Relaxed structures from a DFT study of Pd on Si's site in Si (Fd-3m)

They can include metastable forms and reference structures, such as a clean host or a free molecule. Learned potentials proposed many of the starting structures, and made any amorphous part.

A periodic cell (PdSi511, charge +2), relaxed in r2SCAN:
512
Lattice="21.777 0 0 0 0 21.777 0 -21.777 0" pbc="T T T"
Si 2.719 -19.058 0.002
Si 8.173 -19.054 0
Si 13.608 -19.054 -0.001
Si 19.039 -19.054 0
Si 10.889 -16.332 -0.001
Si 16.327 -16.331 0
Si 21.774 -16.316 0
Si 2.721 -13.603 0
Si 8.16 -13.615 -0.001
Si 13.609 -13.61 0
Si 19.053 -13.605 0
Si -0.001 -10.886 -0.001
Si 5.444 -10.887 -0.001
Si 10.886 -10.89 0
Si 16.332 -10.887 0
Si 2.722 -8.168 -0.001
Si 8.166 -8.167 0
Si 13.611 -8.165 0
Si 19.054 -8.167 -0.001
Si -0.001 -5.451 -0.001
Si 5.445 -5.449 0
Si 10.889 -5.444 0
Si 16.335 -5.44 -0.002
Si 2.722 -2.738 -0.001
Si 8.171 -2.723 0
Si 13.609 -2.722 -0.001
Si 5.46 -0.002 0
Si 10.89 0 -0.001
Si 16.325 0 -0.001
Si 20.412 -17.688 1.338
Si 4.087 -1.364 1.337
Pd 1.344 -20.43 1.378
Si 6.816 -20.416 1.361
Si 12.249 -20.416 1.361
Si 17.683 -20.415 1.36
Si 4.074 -17.701 1.388
Si 9.53 -17.692 1.362
Si 14.967 -17.692 1.36
Si 1.36 -14.96 1.361
Si 6.799 -14.977 1.368
Si 12.248 -14.97 1.361
Si 17.693 -14.971 1.353
Si 9.523 -12.253 1.361
Si 14.972 -12.25 1.358
Si 4.084 -12.245 1.362
Si 20.414 -12.245 1.36
Si 1.36 -9.527 1.361
Si 6.805 -9.528 1.361
Si 12.248 -9.528 1.359
Si 17.692 -9.526 1.361
Si 4.084 -6.809 1.36
Si 9.526 -6.804 1.358
Si 14.973 -6.803 1.361
Si 20.414 -6.808 1.361
Si 1.361 -4.093 1.36
Si 6.804 -4.082 1.353
Si 12.25 -4.084 1.361
Si 17.697 -4.079 1.366
Si 9.531 -1.362 1.36
Si 14.968 -1.362 1.362
Si 20.422 -1.354 1.379
Si 19.043 -21.774 2.72
Si 5.46 -19.055 2.724
Si 10.89 -19.054 2.722
Si 16.324 -19.054 2.722
Si 21.759 -19.02 2.738
Si 2.721 -16.316 2.724
Si 8.169 -16.332 2.722
Si 13.608 -16.331 2.722
Si 19.05 -16.328 2.733
Si -0.001 -13.602 2.722
Si 5.444 -13.606 2.722
Si 10.888 -13.61 2.721
Si 16.333 -13.611 2.725
Si 2.722 -10.886 2.722
Si 8.166 -10.888 2.721
Si 13.611 -10.888 2.723
Si 19.054 -10.885 2.722
Si -0.001 -8.167 2.722
Si 5.445 -8.168 2.722
Si 10.888 -8.165 2.723
Si 16.332 -8.165 2.721
Si 2.722 -5.451 2.722
Si 8.165 -5.442 2.725
Si 13.611 -5.444 2.721
Si 19.055 -5.446 2.721
Si 0.002 -2.734 2.72
Si 5.448 -2.725 2.733
Si 10.89 -2.722 2.722
Si 16.33 -2.721 2.721
Si 2.754 -0.016 2.736
Si 8.174 0 2.722
Si 13.608 0 2.722
Si 4.086 -20.392 4.085
Si 9.531 -20.415 4.084
Si 14.968 -20.416 4.084
Si 20.421 -20.433 4.077
Si 1.383 -17.688 4.086
Si 6.813 -17.687 4.089
Si 12.249 -17.693 4.084
Si 17.69 -17.696 4.08
Si 4.089 -14.963 4.089
Si 9.528 -14.969 4.084
Si 14.97 -14.972 4.082
Si 20.418 -14.966 4.08
Si 1.361 -12.245 4.084
Si 6.807 -12.248 4.084
Si 12.249 -12.249 4.082
Si 17.694 -12.248 4.082
Si 4.083 -9.527 4.084
Si 9.527 -9.527 4.082
Si 14.971 -9.526 4.082
Si 20.415 -9.526 4.084
Si 1.36 -6.808 4.084
Si 6.804 -6.805 4.082
Si 12.25 -6.805 4.082
Si 17.692 -6.805 4.084
Si 4.08 -4.086 4.079
Si 9.528 -4.082 4.081
Si 14.971 -4.084 4.084
Si 20.412 -4.087 4.086
Si 1.342 -1.354 4.076
Si 6.809 -1.358 4.08
Si 12.25 -1.361 4.084
Si 17.689 -1.364 4.086
Si 8.171 -19.055 5.445
Si 13.609 -19.054 5.445
Si 19.055 -19.043 5.443
Si 5.445 -16.331 5.446
Si 10.888 -16.332 5.444
Si 16.33 -16.33 5.446
Si 21.765 -16.328 5.448
Si 2.721 -13.605 5.445
Si 8.166 -13.61 5.444
Si 13.61 -13.609 5.445
Si 19.052 -13.607 5.446
Si -0.001 -10.885 5.445
Si 5.444 -10.888 5.444
Si 10.888 -10.888 5.445
Si 16.332 -10.887 5.444
Si 2.722 -8.167 5.444
Si 8.166 -8.166 5.444
Si 13.61 -8.166 5.444
Si 19.055 -8.165 5.444
Si 0 -5.446 5.443
Si 5.446 -5.446 5.446
Si 10.889 -5.444 5.444
Si 16.332 -5.444 5.444
Si 2.732 -2.72 5.442
Si 8.169 -2.724 5.446
Si 13.611 -2.721 5.444
Si 19.054 -2.722 5.444
Si 5.447 -0.01 5.447
Si 10.89 0 5.445
Si 16.33 0.001 5.444
Si 0.002 -21.774 5.456
Si 2.722 -19.054 5.46
Si 1.361 -20.415 6.815
Si 6.804 -20.408 6.804
Si 12.25 -20.416 6.806
Si 17.697 -20.421 6.801
Si 4.088 -17.688 6.813
Si 9.529 -17.691 6.808
Si 14.971 -17.695 6.805
Si 20.419 -17.696 6.808
Si 1.368 -14.971 6.805
Si 6.807 -14.969 6.807
Si 12.249 -14.971 6.805
Si 17.694 -14.972 6.804
Si 4.085 -12.247 6.808
Si 9.527 -12.249 6.806
Si 14.971 -12.249 6.804
Si 20.417 -12.248 6.805
Si 1.36 -9.526 6.806
Si 6.805 -9.527 6.805
Si 12.249 -9.527 6.805
Si 17.693 -9.526 6.805
Si 4.081 -6.805 6.805
Si 9.527 -6.805 6.804
Si 14.971 -6.805 6.805
Si 20.414 -6.805 6.806
Si 1.355 -4.079 6.801
Si 6.804 -4.082 6.804
Si 12.249 -4.082 6.805
Si 17.692 -4.084 6.806
Si 4.08 -1.357 6.808
Si 9.528 -1.359 6.804
Si 14.971 -1.362 6.806
Si 20.412 -1.364 6.809
Si -0.001 -19.054 8.174
Si 5.445 -19.054 8.171
Si 10.889 -19.054 8.166
Si 16.335 -19.053 8.163
Si 2.722 -16.331 8.171
Si 8.166 -16.332 8.167
Si 13.61 -16.332 8.167
Si 19.052 -16.33 8.168
Si 5.444 -13.609 8.167
Si 10.888 -13.61 8.167
Si 16.331 -13.609 8.167
Si 21.773 -13.611 8.165
Si 2.721 -10.887 8.166
Si 8.166 -10.888 8.167
Si 13.61 -10.888 8.167
Si 19.054 -10.887 8.166
Si 0 -8.165 8.166
Si 5.444 -8.166 8.166
Si 10.888 -8.166 8.166
Si 16.332 -8.166 8.166
Si 2.723 -5.441 8.163
Si 8.167 -5.444 8.167
Si 13.61 -5.444 8.166
Si 19.054 -5.444 8.166
Si 0 -2.721 8.168
Si 5.446 -2.724 8.168
Si 10.889 -2.722 8.166
Si 16.332 -2.722 8.166
Si 2.722 0 8.174
Si 8.165 -0.003 8.164
Si 13.611 0.001 8.166
Si 19.055 0.001 8.168
Si 4.084 -20.415 9.531
Si 9.526 -20.413 9.526
Si 14.973 -20.416 9.525
Si 20.414 -20.416 9.53
Si 1.361 -17.692 9.531
Si 6.807 -17.691 9.53
Si 12.249 -17.693 9.528
Si 17.693 -17.695 9.527
Si 4.085 -14.969 9.53
Si 9.527 -14.971 9.529
Si 14.971 -14.971 9.527
Si 20.417 -14.972 9.528
Si 1.363 -12.25 9.526
Si 6.805 -12.249 9.529
Si 12.249 -12.249 9.527
Si 17.694 -12.249 9.527
Si 4.083 -9.527 9.528
Si 9.527 -9.527 9.527
Si 14.971 -9.527 9.527
Si 20.416 -9.526 9.527
Si 1.36 -6.803 9.525
Si 6.805 -6.805 9.527
Si 12.249 -6.805 9.527
Si 17.693 -6.805 9.527
Si 4.081 -4.082 9.527
Si 9.527 -4.082 9.527
Si 14.971 -4.083 9.527
Si 20.414 -4.084 9.527
Si 1.36 -1.362 9.53
Si 6.804 -1.359 9.528
Si 12.25 -1.36 9.527
Si 17.692 -1.362 9.527
Si 2.722 -19.054 10.89
Si 8.166 -19.055 10.889
Si 13.611 -19.055 10.887
Si 19.054 -19.054 10.89
Si -0.001 -16.331 10.89
Si 5.444 -16.332 10.889
Si 10.888 -16.333 10.889
Si 16.332 -16.332 10.888
Si 2.721 -13.61 10.889
Si 8.165 -13.611 10.89
Si 13.61 -13.61 10.889
Si 19.054 -13.609 10.889
Si -0.002 -10.888 10.887
Si 5.443 -10.888 10.889
Si 10.888 -10.888 10.889
Si 16.332 -10.888 10.888
Si 2.721 -8.165 10.887
Si 8.166 -8.166 10.888
Si 13.61 -8.166 10.888
Si 19.054 -8.166 10.888
Si 0 -5.444 10.887
Si 5.444 -5.444 10.888
Si 10.888 -5.444 10.888
Si 16.332 -5.444 10.888
Si 2.722 -2.722 10.889
Si 8.166 -2.722 10.888
Si 13.61 -2.722 10.888
Si 19.055 -2.721 10.887
Si -0.001 0 10.89
Si 5.445 0 10.89
Si 10.888 -0.001 10.887
Si 16.332 0.001 10.887
Si 1.36 -20.416 12.249
Si 6.806 -20.416 12.25
Si 12.248 -20.414 12.25
Si 17.692 -20.416 12.249
Si 4.083 -17.693 12.25
Si 14.97 -17.693 12.249
Si 20.414 -17.693 12.249
Si 1.36 -14.97 12.25
Si 12.248 -14.971 12.25
Si 17.693 -14.971 12.249
Si 9.527 -12.249 12.25
Si 14.971 -12.249 12.249
Si 20.416 -12.249 12.249
Si 1.362 -9.528 12.25
Si 6.805 -9.528 12.25
Si 12.249 -9.527 12.249
Si 17.693 -9.527 12.249
Si 4.083 -6.806 12.249
Si 9.527 -6.805 12.249
Si 14.971 -6.805 12.249
Si 20.416 -6.805 12.249
Si 1.36 -4.084 12.249
Si 6.805 -4.083 12.249
Si 12.249 -4.082 12.249
Si 17.693 -4.082 12.249
Si 4.083 -1.362 12.249
Si 9.527 -1.36 12.249
Si 14.971 -1.36 12.249
Si 20.415 -1.361 12.249
Si 9.527 -17.693 12.251
Si 6.804 -14.972 12.251
Si 4.083 -12.249 12.251
Si -0.001 -19.054 13.608
Si 5.444 -19.054 13.609
Si 10.886 -19.055 13.613
Si 16.332 -19.054 13.609
Si 2.722 -16.332 13.609
Si 8.165 -16.333 13.612
Si 13.609 -16.333 13.61
Si 19.054 -16.332 13.61
Si 0 -13.61 13.61
Si 5.443 -13.611 13.612
Si 10.887 -13.611 13.611
Si 16.331 -13.61 13.61
Si 2.721 -10.89 13.612
Si 8.165 -10.889 13.611
Si 13.609 -10.888 13.611
Si 19.054 -10.888 13.61
Si -0.002 -8.165 13.611
Si 5.443 -8.167 13.61
Si 10.888 -8.166 13.61
Si 16.332 -8.166 13.61
Si 2.721 -5.444 13.609
Si 8.166 -5.445 13.61
Si 13.61 -5.444 13.61
Si 19.054 -5.444 13.609
Si -0.001 -2.722 13.608
Si 5.444 -2.722 13.61
Si 10.888 -2.722 13.61
Si 16.332 -2.722 13.609
Si 2.722 0 13.608
Si 8.166 0.001 13.61
Si 13.611 -0.001 13.611
Si 19.054 0 13.608
Si 4.084 -20.417 14.968
Si 9.523 -20.416 14.975
Si 14.972 -20.413 14.973
Si 20.414 -20.415 14.967
Si 1.359 -17.692 14.968
Si 6.803 -17.695 14.973
Si 12.247 -17.693 14.972
Si 17.691 -17.691 14.969
Si 4.081 -14.973 14.973
Si 9.526 -14.972 14.972
Si 14.97 -14.971 14.971
Si 20.414 -14.969 14.97
Si 1.36 -12.253 14.975
Si 6.804 -12.25 14.972
Si 12.248 -12.249 14.972
Si 17.692 -12.249 14.971
Si 4.083 -9.529 14.971
Si 9.527 -9.528 14.971
Si 14.971 -9.527 14.971
Si 20.416 -9.527 14.971
Si 1.363 -6.804 14.972
Si 6.805 -6.806 14.971
Si 12.249 -6.805 14.971
Si 17.694 -6.805 14.971
Si 4.085 -4.086 14.969
Si 9.527 -4.084 14.971
Si 14.971 -4.082 14.971
Si 20.417 -4.082 14.97
Si 1.361 -1.362 14.967
Si 6.807 -1.362 14.97
Si 12.249 -1.36 14.971
Si 17.694 -1.359 14.97
Si 2.721 -19.055 16.325
Si 8.161 -19.054 16.338
Si 13.609 -19.054 16.332
Si 19.053 -19.055 16.328
Si -0.001 -16.332 16.329
Si 5.444 -16.332 16.333
Si 10.886 -16.333 16.333
Si 16.331 -16.332 16.332
Si 2.722 -13.615 16.338
Si 8.165 -13.611 16.333
Si 13.608 -13.61 16.333
Si 19.054 -13.61 16.332
Si 0 -10.888 16.332
Si 5.443 -10.89 16.333
Si 10.887 -10.889 16.333
Si 16.331 -10.888 16.332
Si 2.721 -8.167 16.332
Si 8.165 -8.167 16.333
Si 13.61 -8.166 16.332
Si 19.054 -8.166 16.332
Si 5.444 -5.445 16.332
Si 10.888 -5.445 16.332
Si 16.332 -5.444 16.331
Si 21.773 -5.442 16.333
Si 2.722 -2.723 16.327
Si 8.166 -2.722 16.332
Si 13.61 -2.722 16.332
Si 19.052 -2.724 16.329
Si -0.001 0 16.324
Si 5.445 0 16.329
Si 10.888 0.001 16.332
Si 16.334 -0.003 16.334
Si 1.36 -20.416 17.682
Si 6.799 -20.423 17.699
Si 12.248 -20.416 17.693
Si 17.694 -20.408 17.694
Si 4.078 -17.698 17.694
Si 9.525 -17.695 17.695
Si 14.969 -17.691 17.691
Si 20.409 -17.687 17.685
Si 1.353 -14.977 17.699
Si 6.803 -14.973 17.695
Si 12.247 -14.972 17.694
Si 17.691 -14.969 17.691
Si 4.081 -12.251 17.695
Si 9.526 -12.25 17.694
Si 14.969 -12.249 17.693
Si 20.414 -12.248 17.691
Si 1.36 -9.528 17.693
Si 6.804 -9.529 17.694
Si 12.248 -9.528 17.693
Si 17.693 -9.527 17.693
Si 4.085 -6.808 17.691
Si 9.527 -6.806 17.693
Si 14.971 -6.805 17.694
Si 20.417 -6.805 17.694
Si 1.369 -4.083 17.694
Si 6.807 -4.085 17.691
Si 12.249 -4.083 17.693
Si 17.694 -4.082 17.694
Si 4.089 -1.367 17.685
Si 9.529 -1.362 17.691
Si 14.971 -1.359 17.694
Si 20.418 -1.358 17.689
Si 21.774 -19.055 19.038
Si 2.721 -0.002 19.038
Si 10.889 -19.054 19.054
Si 16.327 -19.054 19.053
Si 5.438 -19.047 19.06
Si 2.728 -16.338 19.06
Si 8.165 -16.332 19.055
Si 13.609 -16.332 19.054
Si 19.053 -16.331 19.053
Si -0.001 -13.606 19.054
Si 5.443 -13.611 19.055
Si 10.886 -13.611 19.055
Si 16.331 -13.609 19.054
Si 2.722 -10.887 19.054
Si 8.165 -10.89 19.055
Si 13.609 -10.888 19.055
Si 19.054 -10.888 19.054
Si -0.001 -8.168 19.053
Si 5.444 -8.167 19.054
Si 10.888 -8.167 19.055
Si 16.332 -8.166 19.054
Si 2.722 -5.449 19.053
Si 8.167 -5.445 19.054
Si 13.61 -5.444 19.054
Si 19.052 -5.446 19.053
Si 5.445 -2.723 19.053
Si 10.888 -2.722 19.054
Si 16.33 -2.724 19.053
Si 21.766 -2.725 19.05
Si 8.17 0 19.054
Si 13.608 0 19.054
Si 19.052 -0.01 19.051
Si 4.075 -20.443 20.423
Si 9.531 -20.417 20.415
Si 14.967 -20.415 20.414
Si 20.413 -20.392 20.412
Si 1.333 -17.701 20.424
Si 6.805 -17.698 20.421
Si 12.248 -17.693 20.415
Si 17.685 -17.688 20.41
Si 4.077 -14.971 20.421
Si 9.525 -14.973 20.418
Si 14.968 -14.969 20.414
Si 20.409 -14.963 20.409
Si 6.803 -12.251 20.417
Si 1.359 -12.245 20.415
Si 12.247 -12.249 20.416
Si 17.69 -12.247 20.413
Si 4.083 -9.528 20.415
Si 9.527 -9.529 20.415
Si 14.97 -9.527 20.415
Si 20.414 -9.527 20.415
Si 1.361 -6.809 20.414
Si 6.807 -6.808 20.414
Si 12.249 -6.806 20.415
Si 17.694 -6.805 20.417
Si 4.089 -4.091 20.41
Si 9.529 -4.085 20.413
Si 14.971 -4.082 20.417
Si 20.419 -4.086 20.418
Si 1.384 -1.364 20.411
Si 6.813 -1.367 20.409
Si 12.249 -1.362 20.415
Si 17.691 -1.357 20.418
Si 21.762 -0.015 21.745
Si 5.438 -16.338 21.77
Si 19.056 -2.72 21.766
